Relaxed surfaces of Sr3Ca3RhPd2 (P-62m)

Miller indices refer to the conventional cell with roughly a = 8.2 Å, c = 4.6 Å. A slab's termination, or an adsorbate's site, needn't be the most stable one. Unless it was free, the lattice is the bulk crystal's, which may come from another functional.

A (10-10) slab (6 Ca, 4 Pd, 2 Rh and 6 Sr atoms), relaxed in r2SCAN+rVV10:
18
Lattice="4.5356 0 0 0 8.0578 0 0 0 28.1235" pbc="T T F"
Sr 0 6.357 7.61
Ca 2.268 2.933 8.634
Pd 2.268 8.035 8.738
Rh 0 3.94 10.506
Ca 2.268 5.869 10.546
Sr 0 0.692 10.711
Ca 2.268 2.955 12.235
Pd 2.268 7.96 12.952
Sr 0 5.583 13.435
Sr 0 1.554 14.689
Pd 2.268 3.931 15.171
Ca 2.268 6.984 15.888
Sr 0 4.721 17.413
Ca 2.268 1.84 17.578
Rh 0 7.969 17.618
Pd 2.268 4.006 19.386
Ca 2.268 6.962 19.489
Sr 0 2.328 20.514

A (11-20) slab (9 Ca, 6 Pd, 3 Rh and 9 Sr atoms), relaxed in r2SCAN+rVV10 with the first 9 atoms held:
27
Lattice="4.5356 0 0 0 13.9566 0 0 0 26.4453" pbc="T T F"
Ca 2.268 6.978 11.729
Sr 0 4.106 12.062
Sr 0 9.851 12.062
Sr 0 0 13.009
Pd 2.268 2.326 13.721
Rh 0 6.978 13.721
Pd 2.268 11.63 13.721
Ca 2.268 5.253 14.716
Ca 2.268 8.703 14.716
Ca 2.268 0 7.631
Sr 0 3.168 8.141
Sr 0 10.788 8.141
Sr 0 6.978 8.881
Rh 0 0 9.528
Pd 2.268 4.654 9.78
Pd 2.268 9.303 9.78
Ca 2.268 1.716 10.636
Ca 2.268 12.24 10.636
Ca 2.268 0 15.815
Sr 0 2.852 16.103
Sr 0 11.105 16.103
Pd 2.268 4.503 17.431
Sr 0 6.978 17.4
Pd 2.268 9.454 17.431
Rh 0 0 17.675
Ca 2.268 1.764 18.87
Ca 2.268 12.192 18.87

A (21-30) slab (12 Ca, 8 Pd, 4 Rh and 12 Sr atoms), relaxed in r2SCAN+rVV10 with the first 12 atoms held:
36
Lattice="4.5356 0 0 0 21.319 0 0 0 26.788" pbc="T T F"
Sr 0 19.707 11.423
Pd 2.268 6.091 11.63
Rh 0 1.523 12.509
Sr 0 11.644 12.975
Sr 0 15.855 13.129
Ca 2.268 3.405 13.161
Ca 2.268 8.76 13.191
Pd 2.268 18.273 13.388
Ca 2.268 0.017 13.813
Sr 0 6.002 14.061
Pd 2.268 13.705 14.267
Rh 0 9.137 15.147
Ca 2.268 14.96 7.834
Sr 0 18.371 7.78
Sr 0 11.87 8.925
Pd 2.268 19.622 9.349
Rh 0 15.141 9.746
Ca 2.268 1.096 10.431
Sr 0 4.32 10.384
Sr 0 8.231 10.369
Ca 2.268 17.04 10.499
Pd 2.268 10.663 10.823
Ca 2.268 13.697 11.122
Sr 0 19.287 15.62
Pd 2.268 4.602 15.702
Ca 2.268 10.959 15.786
Ca 2.268 16.497 15.872
Sr 0 2.23 16.121
Ca 2.268 7.562 16.61
Sr 0 13.804 16.555
Pd 2.268 21.161 16.622
Rh 0 16.86 17.692
Pd 2.268 12.511 18.189
Ca 2.268 18.8 18.544
Sr 0 10.547 18.735
Ca 2.268 15.331 19.187

A (0001) slab (9 Ca, 6 Pd, 3 Rh and 9 Sr atoms), relaxed in r2SCAN+rVV10 with the first 9 atoms held:
27
Lattice="8.0578 0 0 -4.0289 6.9783 0 0 0 26.739" pbc="T T F"
Rh 0 0 12.236
Sr 3.317 0 12.236
Sr -1.659 2.873 12.236
Sr 2.37 4.106 12.236
Ca 6.066 0 14.503
Ca 0.996 1.725 14.503
Pd 4.029 2.326 14.503
Pd 0 4.652 14.503
Ca -3.033 5.253 14.503
Sr 2.999 0 7.538
Sr -1.5 2.597 7.538
Sr 2.529 4.381 7.538
Rh 0 0 8.157
Pd 4.029 2.326 9.708
Pd 0 4.652 9.708
Ca 5.992 0 9.997
Ca 1.033 1.789 9.997
Ca -2.996 5.19 9.997
Sr 3.201 0 16.74
Sr -1.6 2.772 16.74
Sr 2.429 4.206 16.74
Rh 0 0 17.041
Pd 4.029 2.326 18.588
Pd 0 4.652 18.588
Ca 5.802 0 19.197
Ca 1.128 1.954 19.197
Ca -2.901 5.024 19.197
